Relaxed point defects in GaMg2Ge2P5 (C2221)

Each is one defect in a periodic cell, named by the atoms that it adds and removes. Nearby atoms may have rearranged, and its site needn't be the most stable one. Unless it was free, the lattice is the bulk crystal's, which may come from another functional.

One interstitial Ge atom (Ga8Ge17Mg16P40, charge +3, atomic moments summing to 0.5 μB), relaxed in r2SCAN:
81
Lattice="0 0 11.4208 0 11.2826 5.7104 -13.4548 2.8207 0" pbc="T T T"
P -7.94 4.158 1.422
P -13.437 4.414 1.405
P -5.414 1.292 1.473
Ga -6.619 2.808 2.882
Ge -1.491 2.83 2.935
Mg -9.37 5.65 2.872
Ge -4.088 5.638 2.853
Mg -12.098 2.831 2.994
P -2.704 7.024 4.125
P -2.733 1.332 4.156
P -0.007 4.007 4.259
P -5.406 4.335 4.261
P -7.992 7.154 4.328
P -10.72 9.788 4.369
P -10.708 4.233 4.453
Ge -9.348 2.824 5.709
Mg -4.035 2.824 5.727
Ge -12.077 5.637 5.71
Ga -6.766 5.636 5.718
Mg -1.324 5.62 5.676
Ge -9.367 8.432 5.695
Mg -4.07 8.437 5.707
Ge -12.085 11.09 5.672
Ga -6.748 11.254 5.725
Mg -1.579 11.281 5.702
P -10.719 12.707 6.906
P -10.784 7.099 6.971
P -0.002 1.606 7.14
P -8.015 4.12 7.103
P -0.027 7.188 7.148
P -8.059 9.775 7.083
P -5.436 1.311 7.158
P -5.438 6.947 7.189
P -2.692 4.276 7.277
P -2.739 9.859 7.32
Mg -12.098 2.811 8.423
Mg -9.393 5.679 8.469
Ga -6.631 2.837 8.55
Ge -1.385 2.837 8.554
Ge -4.062 5.654 8.563
Ga -6.712 8.441 8.564
Mg -12.133 8.461 8.567
Ge -1.376 8.451 8.574
Ge -4.114 11.249 8.579
Mg -9.377 11.236 8.658
P -2.744 1.419 9.8
P -5.412 4.349 9.943
P -2.688 7.024 9.851
P -0.031 4.094 9.983
P -8.077 7.132 10.043
P -5.468 9.953 9.951
P -13.453 12.502 9.991
P -8.019 12.809 10.026
P -10.718 4.208 10.229
P -10.779 9.826 10.155
Ge -12.249 2.819 11.42
Ge -9.154 2.818 11.429
Mg -4.071 2.831 11.422
Ga -6.747 5.668 11.399
Ge -9.374 8.483 11.431
Mg -4.057 8.46 11.399
Ge -12.074 11.284 11.417
Ga -6.784 11.283 11.413
Mg -1.295 11.282 11.422
Mg -1.33 5.663 11.452
Ge -12.088 5.83 11.459
P -10.706 12.692 12.672
P -10.722 7.13 12.763
P -8.007 9.768 12.802
P -5.414 6.954 12.884
P -0.001 7.267 12.867
P -2.71 4.252 12.996
P -2.732 9.94 12.963
Ge -1.489 8.443 14.182
Mg -12.197 8.458 14.278
Ga -6.657 8.464 14.271
Mg -9.378 11.274 14.263
Ge -4.11 11.294 14.257
P -5.414 9.971 15.657
P -13.43 12.507 15.716
P -7.953 12.765 15.717

One interstitial Ge atom (Ga8Ge17Mg16P40, charge +1, atomic moments summing to 0.5 μB), loosely relaxed in r2SCAN:
81
Lattice="0 0 11.4208 0 11.2826 5.7104 -13.4548 2.8207 0" pbc="T T T"
Ge -2.786 1.298 1.006
P -0.014 1.608 1.415
P -8.007 4.146 1.381
P -5.412 1.278 1.488
Mg -12.159 2.812 2.858
Ga -6.644 2.871 2.871
Ge -1.345 2.891 2.907
Mg -9.402 5.654 2.853
Ge -4.068 5.686 2.874
P -2.697 1.392 4.155
P -2.674 7.043 4.15
P -5.396 4.359 4.257
P -13.41 6.928 4.313
P -8.013 7.154 4.319
P -10.771 4.218 4.397
P -10.703 9.823 4.427
Mg -1.015 11.095 5.527
Ge -9.38 2.832 5.653
Mg -4.032 2.839 5.732
Ge -12.049 5.66 5.722
Ga -6.76 5.665 5.704
Mg -1.305 5.662 5.73
Ge -9.348 8.45 5.71
Mg -4.008 8.514 5.69
Ge -12.012 11.236 5.716
Ga -6.782 11.269 5.693
P -10.717 7.08 6.999
P -10.754 12.735 6.992
P -8.041 4.134 7.051
P -13.453 4.444 7.136
P -5.413 7.017 7.138
P -8.023 9.782 7.102
P -13.431 10.06 7.132
P -5.395 1.307 7.199
P -2.71 4.298 7.288
P -2.637 9.968 7.257
Ga -6.715 2.816 8.507
Mg -12.075 2.859 8.494
Ge -4.073 5.714 8.523
Mg -12.105 8.481 8.55
Ge -1.346 2.886 8.568
Mg -9.402 5.624 8.571
Ga -6.695 8.446 8.559
Ge -1.345 8.452 8.588
Mg -9.397 11.304 8.567
Ge -4.114 11.203 8.682
P -5.566 4.468 9.807
P -2.683 1.398 9.921
P -2.704 7.02 9.857
P -13.419 6.91 9.99
P -8.069 7.179 10.036
P 0.001 9.701 10.014
P -5.466 9.91 10.014
P -7.985 12.804 10.018
P -10.754 4.197 10.149
P -10.746 9.871 10.129
Mg -4.298 3.077 11.294
Ge -9.369 2.828 11.429
Mg -1.34 5.608 11.403
Ge -12.059 5.665 11.41
Ga -6.817 5.705 11.425
Ge -9.397 8.498 11.418
Ge -12.073 11.286 11.414
Mg -1.292 11.3 11.437
Mg -3.996 8.461 11.464
Ga -6.783 11.295 11.454
P -10.742 7.09 12.702
P -10.718 12.73 12.666
P -0.005 7.189 12.792
P -8.039 9.787 12.818
P -5.425 6.966 12.888
P -2.762 4.253 12.988
P -2.662 9.93 13.03
Ge -1.348 8.412 14.238
Mg -12.117 8.489 14.262
Ga -6.684 8.467 14.264
Mg -9.41 11.309 14.284
Ge -4.07 11.266 14.322
P -13.269 12.388 15.546
P -5.437 9.966 15.662
P -8.015 12.812 15.75

P in place of one Mg atom (Ga8Ge16Mg15P41, charge +3), relaxed in r2SCAN:
80
Lattice="0 0 11.4208 0 11.2826 5.7104 -13.4548 2.8207 0" pbc="T T T"
P -8.057 4.121 1.394
P -13.45 4.377 1.376
P -5.404 1.313 1.472
Ga -6.69 2.804 2.842
Ge -1.272 2.83 2.799
Ge -4.119 5.722 2.792
Mg -12.13 2.816 2.852
Mg -9.39 5.621 2.914
P -2.675 1.463 4.057
P -2.74 7.008 4.113
P -5.388 4.322 4.172
P -0.003 4.067 4.287
P -7.997 7.148 4.355
P -10.746 9.823 4.411
P -10.789 4.188 4.452
Ge -9.405 2.776 5.701
Mg -4.049 2.825 5.688
Ga -6.736 5.618 5.709
Mg -1.349 5.639 5.709
Ge -12.067 5.664 5.728
Ge -9.361 8.463 5.714
Mg -4.071 8.452 5.724
Ge -12.07 11.241 5.684
Mg -1.278 11.152 5.67
Ga -6.776 11.31 5.697
P -10.747 7.089 6.999
P -10.798 12.725 6.953
P -8.025 4.096 7.065
P -0.003 7.207 7.132
P -8.01 9.786 7.081
P -5.411 1.305 7.163
P -13.44 4.522 7.249
P -5.396 6.94 7.238
P -2.735 4.274 7.309
P -2.68 9.814 7.338
Ga -6.702 2.789 8.54
Mg -9.382 5.634 8.537
Mg -9.404 11.305 8.518
Mg -12.158 2.818 8.564
Ge -1.473 2.858 8.614
Ge -4.117 5.558 8.628
Mg -12.112 8.495 8.551
Ga -6.678 8.477 8.566
Ge -1.278 8.452 8.606
Ge -4.04 11.282 8.551
P -2.685 1.339 9.881
P -5.391 9.972 9.932
P -5.491 4.293 9.975
P -2.62 6.899 10.021
P -8.031 7.158 10.02
P -0.002 9.719 10.035
P -8.031 12.778 10.023
P -0.107 4.226 10.134
P -10.8 4.255 10.111
P -10.711 9.827 10.106
Ge -12.055 11.243 11.332
Mg -4.079 2.783 11.361
Ge -9.421 2.85 11.409
Ga -6.833 5.635 11.423
P -1.346 5.639 11.422
Ge -9.346 8.467 11.419
Ga -6.762 11.272 11.408
Mg -1.285 11.405 11.447
Ge -12.047 5.677 11.503
Mg -4.076 8.493 11.469
P -10.699 7.094 12.733
P -0.112 7.051 12.705
P -10.806 12.674 12.716
P -2.627 4.379 12.813
P -8.016 9.783 12.805
P -5.487 6.982 12.857
P -2.69 9.941 12.952
Ge -1.482 8.418 14.222
Mg -12.115 8.415 14.286
Ga -6.692 8.483 14.297
Mg -9.403 11.281 14.279
Ge -4.078 11.283 14.271
P -13.437 12.387 15.582
P -5.417 9.986 15.665
P -8.058 12.816 15.744

P in place of one Mg atom (Ga8Ge16Mg15P41, charge +1), loosely relaxed in r2SCAN:
80
Lattice="0 0 11.4208 0 11.2826 5.7104 -13.4548 2.8207 0" pbc="T T T"
P -8.041 4.146 1.394
P -5.416 1.332 1.486
P -0.02 1.546 1.45
Mg -12.076 2.83 2.846
Ge -4.035 5.577 2.829
Ga -6.697 2.811 2.856
Mg -9.405 5.638 2.902
Ge -1.371 2.678 2.998
P -2.736 6.976 4.147
P -2.706 1.258 4.243
P -5.406 4.295 4.223
P -13.444 6.811 4.327
P -7.993 7.143 4.339
P -10.764 9.799 4.351
P -10.751 4.198 4.48
Ge -12.048 11.256 5.625
Mg -1.228 11.264 5.589
Ge -9.398 2.764 5.725
Mg -4.047 2.792 5.718
Ga -6.751 5.613 5.718
Mg -1.29 5.637 5.707
Ge -9.378 8.462 5.691
Mg -4.068 8.47 5.699
Ga -6.778 11.322 5.701
Ge -12.052 5.656 5.77
P -10.769 12.719 6.93
P -10.755 7.116 7.027
P -8.033 4.103 7.106
P -8.024 9.783 7.067
P -13.427 10.096 7.078
P -5.434 1.301 7.185
P -5.408 6.952 7.206
P -2.702 9.989 7.17
P -2.73 4.3 7.272
P -13.441 4.519 7.275
Ge -1.326 8.6 8.413
Mg -9.416 11.292 8.517
Mg -12.133 2.817 8.563
Ga -6.657 2.83 8.581
Ge -1.469 2.911 8.62
Mg -9.421 5.636 8.573
Ge -4.04 5.669 8.601
Mg -12.189 8.519 8.565
Ga -6.7 8.454 8.552
Ge -4.063 11.271 8.555
P -2.501 7.098 9.767
P -2.709 1.393 9.861
P -5.413 9.937 9.914
P -5.376 4.335 9.987
P -8.025 7.136 10.039
P 0.001 9.745 9.963
P -8.039 12.77 10.026
P -10.725 9.816 10.097
P -10.854 4.276 10.154
P -0.166 4.279 10.16
Ge -12.129 11.215 11.298
Ge -9.418 2.881 11.411
Ga -6.76 5.639 11.432
P -1.553 5.688 11.362
Mg -4.001 8.438 11.373
Ge -9.367 8.454 11.419
Ga -6.755 11.26 11.399
Mg -3.98 2.843 11.488
Ge -12.151 5.719 11.54
Mg -1.227 11.289 11.538
P -0.187 7.027 12.628
P -10.736 7.107 12.746
P -10.834 12.651 12.687
P -7.999 9.757 12.791
P -5.369 6.927 12.873
P -2.716 9.892 12.975
P -2.499 4.194 13.071
Mg -12.238 8.401 14.246
Ge -1.485 8.364 14.215
Ga -6.643 8.444 14.264
Mg -9.393 11.276 14.253
Ge -4.076 11.285 14.273
P -13.446 12.396 15.551
P -5.435 9.991 15.653
P -8.056 12.838 15.74

P in place of one Mg atom (Ga8Ge16Mg15P41, charge +2, atomic moments summing to 0.5 μB), relaxed in r2SCAN:
80
Lattice="0 0 11.4208 0 11.2826 5.7104 -13.4548 2.8207 0" pbc="T T T"
P -0.003 1.553 1.412
P -8.049 4.134 1.392
P -5.412 1.32 1.481
Ga -6.694 2.808 2.848
Ge -4.082 5.65 2.812
Mg -12.109 2.819 2.855
Ge -1.316 2.756 2.896
Mg -9.397 5.627 2.908
P -2.736 6.991 4.125
P -2.683 1.362 4.151
P -5.399 4.308 4.199
P -13.45 6.855 4.305
P -7.997 7.146 4.347
P -10.751 9.815 4.387
P -10.774 4.195 4.467
Mg -1.253 11.212 5.628
Ge -9.406 2.769 5.711
Mg -4.045 2.809 5.703
Ga -6.746 5.616 5.714
Mg -1.321 5.639 5.707
Ge -9.367 8.466 5.705
Mg -4.066 8.461 5.708
Ge -12.062 11.248 5.661
Ga -6.777 11.318 5.697
Ge -12.064 5.661 5.751
P -10.787 12.722 6.946
P -10.752 7.105 7.011
P -8.034 4.1 7.082
P -8.014 9.787 7.076
P -13.446 10.059 7.108
P -5.421 1.305 7.172
P -5.404 6.948 7.217
P -2.689 9.909 7.246
P -2.731 4.288 7.289
P -13.444 4.522 7.265
Ge -1.316 8.522 8.509
Mg -9.407 11.301 8.518
Mg -12.148 2.817 8.564
Ga -6.68 2.813 8.557
Ge -1.471 2.89 8.622
Mg -9.401 5.637 8.554
Ge -4.079 5.618 8.609
Mg -12.15 8.507 8.559
Ga -6.687 8.467 8.559
Ge -4.046 11.28 8.552
P -2.697 1.365 9.87
P -2.576 7.013 9.876
P -5.401 9.96 9.919
P -5.433 4.317 9.976
P -8.027 7.149 10.03
P -0.009 9.725 10
P -8.034 12.776 10.025
P -10.82 4.259 10.13
P -10.717 9.824 10.101
P -0.127 4.247 10.157
Ge -12.094 11.227 11.316
Mg -4.042 2.806 11.415
Ge -9.418 2.86 11.413
Ga -6.797 5.636 11.425
P -1.436 5.643 11.416
Ge -9.356 8.463 11.418
Mg -4.043 8.466 11.417
Ga -6.757 11.268 11.403
Ge -12.087 5.691 11.517
Mg -1.258 11.345 11.495
P -0.135 7.033 12.678
P -10.712 7.098 12.737
P -10.823 12.662 12.7
P -8.008 9.772 12.797
P -5.43 6.956 12.865
P -2.583 4.263 12.956
P -2.704 9.913 12.961
Ge -1.478 8.391 14.215
Mg -12.158 8.409 14.273
Ga -6.67 8.467 14.281
Mg -9.399 11.281 14.266
Ge -4.076 11.283 14.27
P -13.441 12.391 15.57
P -5.425 9.989 15.659
P -8.056 12.83 15.739

P in place of one Ga atom (Ga7Ge16Mg16P41, charge +1, atomic moments summing to 0.5 μB), loosely relaxed in r2SCAN:
80
Lattice="0 0 11.4208 0 11.2826 5.7104 -13.4548 2.8207 0" pbc="T T T"
P -7.951 4.083 1.426
P -13.441 4.406 1.427
P -5.426 1.28 1.473
Ge -4.077 5.566 2.82
Ga -6.646 2.744 2.915
Mg -12.131 2.822 2.858
Ge -1.353 2.807 2.865
Mg -9.395 5.626 2.857
P -2.686 1.379 4.142
P -2.747 7.016 4.077
P -5.42 4.312 4.248
P -0.01 4.062 4.301
P -8.029 7.141 4.329
P -10.752 4.205 4.431
P -10.759 9.846 4.425
Ge -9.393 2.823 5.719
Mg -4.026 2.814 5.725
Ge -12.079 5.643 5.722
Ga -6.764 5.642 5.709
Mg -1.376 5.644 5.703
Ge -9.391 8.463 5.703
Mg -4.03 8.465 5.693
Ge -12.089 11.29 5.697
Ga -6.774 11.274 5.684
Mg -1.331 11.299 5.712
P -10.744 7.084 7.002
P -10.75 12.728 6.991
P -0.012 1.589 7.145
P -8.026 4.146 7.09
P -0.012 7.223 7.114
P -8.04 9.795 7.061
P -5.431 1.333 7.204
P -5.419 6.969 7.173
P -2.745 4.273 7.334
P -2.696 9.896 7.283
Ga -6.64 8.543 8.504
Mg -12.141 2.824 8.572
Ga -6.723 2.835 8.58
Ge -1.381 2.825 8.577
Mg -9.394 5.65 8.572
Ge -4.077 5.712 8.6
Mg -12.151 8.462 8.553
Ge -1.352 8.471 8.555
Mg -9.417 11.28 8.562
Ge -4.049 11.282 8.567
P -2.732 1.4 9.85
P -2.671 7.049 9.862
P -5.481 4.431 10.05
P -13.445 6.866 9.992
P -7.948 7.198 9.996
P -5.426 10.006 9.952
P -13.434 12.508 9.99
P -10.733 4.206 10.14
P -10.745 9.822 10.13
P -8.053 12.775 10.063
Ge -9.368 2.823 11.424
Ge -12.068 5.637 11.42
P -6.837 5.649 11.414
Mg -1.292 5.638 11.42
Ge -9.371 8.451 11.422
Mg -4.064 8.465 11.383
Ge -12.068 11.267 11.422
Ga -6.78 11.299 11.442
Mg -1.31 11.263 11.424
Mg -4.067 2.816 11.457
P -10.735 7.066 12.705
P -10.762 12.722 12.703
P -5.477 6.853 12.791
P -8.033 9.77 12.801
P -13.443 10.042 12.853
P -2.672 4.232 12.976
P -2.729 9.884 12.983
Mg -12.134 8.45 14.283
Ga -6.723 8.447 14.259
Ge -1.375 8.458 14.259
Mg -9.424 11.282 14.274
Ge -4.076 11.281 14.272
P -5.43 9.95 15.633
P -0.023 9.704 15.698
P -8.034 12.796 15.746

Mg in place of one P atom (Ga8Ge16Mg17P39, charge +1), loosely relaxed in r2SCAN:
80
Lattice="0 0 11.4208 0 11.2826 5.7104 -13.4548 2.8207 0" pbc="T T T"
P -7.994 4.143 1.337
P -5.398 1.305 1.443
P -0.121 1.438 1.37
Mg -12.182 2.803 2.838
Ga -6.659 2.824 2.829
Ge -1.37 2.757 2.782
Mg -9.3 5.622 2.847
Ge -4.037 5.61 2.829
Mg -13.123 9.451 3.878
P -13.227 6.889 4.007
P -2.679 1.365 4.123
P -2.57 6.954 4.119
P -5.414 4.332 4.226
P -8.002 7.187 4.285
P -10.737 4.208 4.354
P -10.706 9.84 4.376
Mg -1.346 11.144 5.624
Ge -9.364 2.821 5.668
Mg -4.075 2.77 5.661
Ga -6.794 5.627 5.688
Ge -12.002 5.673 5.653
Mg -4.017 8.376 5.706
Ge -9.355 8.45 5.698
Ge -11.953 11.317 5.746
Ga -6.743 11.271 5.696
Mg -1.308 5.382 5.764
P -13.441 4.432 7.015
P -10.714 7.078 6.982
P -13.386 9.968 7.044
P -10.682 12.733 7.046
P -8.051 4.137 7.09
P -8.013 9.768 7.076
P -5.409 1.314 7.18
P -5.471 6.935 7.177
P -2.694 9.829 7.249
P -2.766 4.174 7.269
Ge -1.36 2.781 8.513
Mg -12.11 2.897 8.527
Ge -4.095 5.623 8.527
Ge -1.351 8.386 8.49
Ge -4.037 11.262 8.521
Ga -6.676 2.823 8.551
Mg -9.408 5.647 8.648
Mg -12.096 8.423 8.618
Ga -6.714 8.454 8.607
Mg -9.388 11.203 8.629
P -2.653 1.332 9.796
P -2.685 6.98 9.783
P -5.406 4.317 9.937
P -5.401 9.985 9.92
P -13.419 12.402 9.943
P -13.443 6.779 9.952
P -7.998 12.796 10.014
P -10.803 4.231 10.211
P -8.072 7.189 10.154
P -10.664 9.715 10.248
Mg -1.33 5.554 11.319
Mg -4.037 8.426 11.346
Mg -1.248 11.238 11.328
Ge -9.371 2.837 11.398
Mg -4.006 2.778 11.369
Ga -6.733 5.659 11.395
Ge -11.995 11.231 11.376
Ga -6.717 11.306 11.396
Ge -12.147 5.651 11.575
Ge -9.37 8.386 11.777
P -10.759 12.746 12.663
P -13.388 9.936 12.776
P -7.903 9.856 12.818
P -5.376 6.956 12.889
P -2.694 9.901 12.904
P -2.688 4.229 12.96
Mg -11.724 7.791 13.197
Ge -1.399 8.471 14.17
Mg -9.361 11.326 14.224
Ge -4.054 11.274 14.25
Ga -6.609 8.512 14.267
P -13.375 12.455 15.614
P -5.346 9.956 15.676
P -8.014 12.796 15.746

Mg in place of one P atom (Ga8Ge16Mg17P39, charge +3), loosely relaxed in r2SCAN:
80
Lattice="0 0 11.4208 0 11.2826 5.7104 -13.4548 2.8207 0" pbc="T T T"
P -8.067 4.177 1.287
P -5.458 1.352 1.48
P -0.151 1.479 1.509
Mg -12.149 2.757 2.859
Ga -6.686 2.827 2.905
Ge -1.464 2.833 2.887
Ge -4.085 5.667 2.869
Mg -8.956 5.277 3.373
P -2.763 1.419 4.195
P -5.489 4.391 4.243
P -13.372 6.88 4.152
P -2.711 7.027 4.159
P -7.99 7.267 4.379
P -10.765 9.824 4.401
P -10.813 4.15 4.468
Mg -1.244 5.636 5.638
Mg -1.405 11.23 5.623
Mg -4.112 2.875 5.724
Ge -12.099 5.673 5.691
Ge -9.413 8.507 5.735
Mg -4.031 8.496 5.719
Ge -12.12 11.245 5.684
Ga -6.789 11.315 5.72
Ge -9.42 2.808 5.771
Ga -6.77 5.707 5.769
P -10.792 7.112 6.979
P -10.793 12.67 6.983
P -0.031 1.633 7.105
P -8.041 4.155 7.108
P -8.056 9.818 7.104
P -5.436 1.332 7.201
P -2.698 4.315 7.236
P -5.425 7.001 7.222
P -0.012 7.222 7.152
P -2.715 9.941 7.325
Mg -12.223 2.825 8.506
Ge -1.442 2.834 8.502
Mg -9.427 5.696 8.511
Ga -6.679 8.538 8.539
Ga -6.681 2.851 8.567
Ge -4.042 5.684 8.561
Mg -12.149 8.47 8.6
Ge -1.374 8.475 8.574
Mg -9.446 11.271 8.601
Ge -4.101 11.325 8.587
P -2.726 1.424 9.821
P -5.403 4.362 9.92
P -2.696 7.053 9.854
P -0.073 4.052 9.992
P -0.018 9.697 10.015
P -5.453 10.003 9.969
P -8.084 12.825 10.045
P -8.08 7.234 10.097
P -10.82 4.229 10.156
P -10.779 9.836 10.217
Ge -9.443 2.742 11.407
Mg -4.064 2.841 11.419
Ge -12.427 5.464 11.389
Ga -6.666 5.717 11.37
Mg -1.361 5.658 11.442
Mg -4.037 8.499 11.418
Ge -12.111 11.296 11.445
Mg -1.342 11.292 11.415
Ga -6.771 11.35 11.403
Ge -9.397 8.593 11.585
Mg -9.697 5.937 11.727
P -10.781 12.714 12.747
P -5.417 6.996 12.909
P -7.973 9.872 12.864
P -13.42 9.999 12.852
P -2.744 4.273 13.007
P -2.678 9.893 13.003
Mg -11.975 8.398 14.139
Ge -1.367 8.421 14.281
Ga -6.635 8.527 14.292
Mg -9.419 11.316 14.319
Ge -4.064 11.288 14.264
P -0.008 9.683 15.692
P -5.404 10.022 15.692
P -8.028 12.825 15.745

Mg in place of one P atom (Ga8Ge16Mg17P39, charge -1), loosely relaxed in r2SCAN:
80
Lattice="0 0 11.4208 0 11.2826 5.7104 -13.4548 2.8207 0" pbc="T T T"
P -13.434 4.416 1.424
P -5.499 1.397 1.513
Mg -8.885 5.153 2.369
Ge -1.349 2.837 2.839
Mg -12.135 2.799 2.873
Ge -4.094 5.645 2.861
Ga -6.869 3.006 3.089
P -2.688 1.411 4.125
P -2.712 7.013 4.13
P -13.413 6.895 4.241
P -8.015 7.038 4.225
P -10.598 4.206 4.292
P -5.346 4.366 4.362
P -10.738 9.805 4.383
Ge -11.995 5.617 5.601
Ge -9.35 8.391 5.623
Ge -9.401 2.806 5.722
Mg -1.359 5.576 5.682
Ga -6.757 5.675 5.741
Mg -4.033 8.465 5.723
Ge -12.15 11.154 5.686
Ga -6.802 11.328 5.716
Mg -1.273 11.265 5.72
Mg -4.037 2.775 5.756
P -10.723 7.05 6.944
P -13.439 4.43 7.048
P -8.04 9.767 7.025
P -10.913 12.597 6.974
P -8.029 4.135 7.099
P -0.063 7.136 7.135
P -5.433 1.305 7.246
P -5.421 6.982 7.215
P -2.711 4.233 7.298
P -2.691 9.916 7.285
Mg -12.263 2.78 8.513
Ge -1.324 2.835 8.54
Mg -12.098 8.441 8.536
Ga -6.667 8.554 8.539
Mg -9.413 11.287 8.547
Ge -4.063 11.341 8.546
Ga -6.688 2.868 8.604
Mg -9.413 5.627 8.603
Ge -4.059 5.646 8.581
Ge -1.367 8.454 8.554
P -2.638 1.379 9.843
P -2.699 7.046 9.847
P -5.42 10.038 9.942
P -0.001 4.097 9.989
P -10.913 4.178 10.046
P -5.479 4.423 10.017
P -8.032 7.275 9.958
P -0.013 9.683 10.012
P -8.037 12.727 10.131
P -10.76 9.838 10.154
Mg -4.001 2.823 11.394
Ge -12.082 5.658 11.384
Mg -1.338 5.656 11.417
Ge -9.375 8.468 11.43
Mg -4.029 8.514 11.394
Ge -12.083 11.269 11.429
Mg -1.331 11.29 11.399
Ga -6.964 5.856 11.531
Ga -6.788 11.264 11.499
Ge -9.713 2.984 11.64
Mg -7.154 3.317 11.949
P -10.572 6.897 12.701
P -10.781 12.723 12.725
P -5.367 7.039 12.902
P -8.031 9.764 12.866
P -13.419 9.998 12.853
P -2.707 4.268 12.997
P -2.673 9.909 12.997
Mg -12.006 8.359 14.192
Ge -1.376 8.414 14.262
Ga -6.648 8.461 14.322
Mg -9.387 11.346 14.335
Ge -4.044 11.276 14.305
P -0.031 9.625 15.701
P -5.422 10.012 15.709
P -8.099 12.946 15.871

Mg in place of one P atom (Ga8Ge16Mg17P39, charge -3), loosely relaxed in r2SCAN:
80
Lattice="0 0 11.4208 0 11.2826 5.7104 -13.4548 2.8207 0" pbc="T T T"
P -13.403 4.368 1.398
P -5.458 1.32 1.526
Mg -8.643 4.655 1.859
Mg -12.011 2.745 2.742
Ge -1.301 2.823 2.817
Ga -6.8 2.916 2.802
Ge -4.04 5.65 2.884
P -10.162 4.002 3.818
Mg -10.425 6.456 3.919
P -2.653 1.386 4.092
P -13.308 6.817 4.233
P -2.634 6.989 4.168
P -5.338 4.347 4.297
P -8.002 7.155 4.323
P -10.712 9.733 4.314
Ge -9.225 2.77 5.52
Ge -12.097 11.113 5.641
Mg -4.015 2.779 5.719
Ge -12.146 5.225 5.742
Mg -1.278 5.479 5.701
Ga -6.736 5.628 5.703
Mg -4.014 8.44 5.709
Ge -9.275 8.52 5.747
Mg -1.261 11.236 5.695
Ga -6.749 11.377 5.669
P -10.695 6.996 6.825
P -10.808 12.569 6.828
P -8.005 4.1 7.04
P -13.446 9.911 7.118
P -7.976 9.905 7.088
P -5.392 1.287 7.222
P -5.441 6.986 7.182
P -0.269 1.637 7.295
P -2.746 4.228 7.348
P -2.636 9.856 7.263
Mg -12.225 2.849 8.469
Mg -9.384 5.639 8.518
Mg -12.054 8.327 8.481
Ge -1.315 8.417 8.526
Ga -6.664 8.557 8.538
Ge -4.029 11.281 8.511
Ga -6.677 2.839 8.584
Ge -4.113 5.657 8.574
Mg -9.423 11.336 8.566
Ge -1.535 2.816 8.76
P -2.673 7.023 9.825
P -7.997 7.234 9.936
P -5.334 9.959 9.947
P -2.825 1.377 10.046
P -10.804 4.164 10.015
P -5.518 4.427 9.988
P -13.443 6.892 10.022
P -13.429 12.546 9.95
P -10.757 9.793 10.123
P -7.857 12.637 10.057
Ge -12.04 5.591 11.367
Mg -1.326 5.641 11.406
Ge -9.332 8.44 11.401
Mg -3.98 8.457 11.428
Ge -12.045 11.311 11.358
Mg -1.322 11.291 11.434
Ge -9.414 2.879 11.489
Mg -4.196 2.895 11.497
Ga -6.973 5.677 11.526
Ga -6.701 11.201 11.469
P -10.746 12.82 12.585
P -10.568 6.89 12.714
P -0.009 7.276 12.773
P -8.01 9.741 12.833
P -5.343 6.974 12.889
P -2.684 4.259 12.991
P -2.686 9.909 13.029
Mg -12.167 8.447 14.071
Mg -9.419 11.347 14.222
Ga -6.63 8.429 14.263
Ge -1.366 8.449 14.283
Ge -4.061 11.279 14.339
P -5.426 9.958 15.683
P -13.406 12.459 15.667
P -8.065 12.837 15.732

Mg in place of one P atom (Ga8Ge16Mg17P39, charge +2, atomic moments summing to 0.6 μB), loosely relaxed in r2SCAN:
80
Lattice="0 0 11.4208 0 11.2826 5.7104 -13.4548 2.8207 0" pbc="T T T"
P -8.076 4.184 1.289
P -5.458 1.356 1.475
P -0.196 1.461 1.468
Mg -12.182 2.776 2.831
Ga -6.691 2.835 2.899
Ge -1.447 2.802 2.884
Ge -4.079 5.664 2.864
Mg -8.982 5.293 3.362
P -13.361 6.881 4.135
P -2.771 1.409 4.194
P -5.487 4.39 4.241
P -2.706 7.023 4.159
P -7.99 7.266 4.378
P -10.781 9.798 4.382
P -10.823 4.144 4.462
Mg -1.228 5.631 5.634
Mg -1.422 11.214 5.629
Mg -4.097 2.884 5.721
Ge -12.101 5.676 5.69
Ge -9.416 8.508 5.733
Mg -4.05 8.473 5.717
Ge -12.116 11.242 5.674
Ga -6.793 11.319 5.716
Ge -9.43 2.806 5.771
Ga -6.778 5.697 5.77
P -10.787 7.109 6.984
P -10.792 12.671 6.978
P -0.035 1.631 7.098
P -8.053 4.154 7.113
P -8.058 9.821 7.102
P -5.417 1.345 7.194
P -2.689 4.316 7.233
P -5.441 6.992 7.223
P 0.001 7.216 7.153
P -2.737 9.909 7.31
Ge -1.424 2.843 8.519
Mg -12.21 2.853 8.533
Mg -9.444 5.682 8.543
Ga -6.68 2.846 8.564
Ge -4.045 5.677 8.553
Mg -12.146 8.463 8.625
Ga -6.693 8.533 8.553
Ge -1.381 8.467 8.565
Mg -9.451 11.275 8.605
Ge -4.098 11.315 8.576
P -2.723 1.416 9.814
P -5.405 4.358 9.922
P -2.704 7.048 9.853
P -0.063 4.04 9.995
P -0.02 9.69 10.005
P -5.452 10.011 9.965
P -8.082 12.831 10.045
P -8.09 7.251 10.11
P -10.843 4.242 10.181
P -10.755 9.832 10.226
Ge -9.46 2.763 11.392
Mg -4.049 2.839 11.417
Mg -1.355 5.645 11.425
Ga -6.679 5.722 11.365
Mg -4.043 8.498 11.413
Ge -12.106 11.291 11.435
Mg -1.339 11.288 11.41
Ga -6.757 11.366 11.406
Ge -12.357 5.611 11.542
Mg -9.713 5.961 11.728
Ge -9.404 8.599 11.663
P -13.407 9.985 12.843
P -10.795 12.718 12.752
P -5.419 6.994 12.908
P -7.945 9.907 12.867
P -2.733 4.265 13.013
P -2.674 9.884 12.995
Mg -11.923 8.33 14.054
Ge -1.357 8.408 14.273
Ga -6.632 8.538 14.292
Mg -9.426 11.316 14.323
Ge -4.056 11.288 14.258
P -0.012 9.678 15.684
P -5.398 10.026 15.692
P -8.035 12.829 15.746
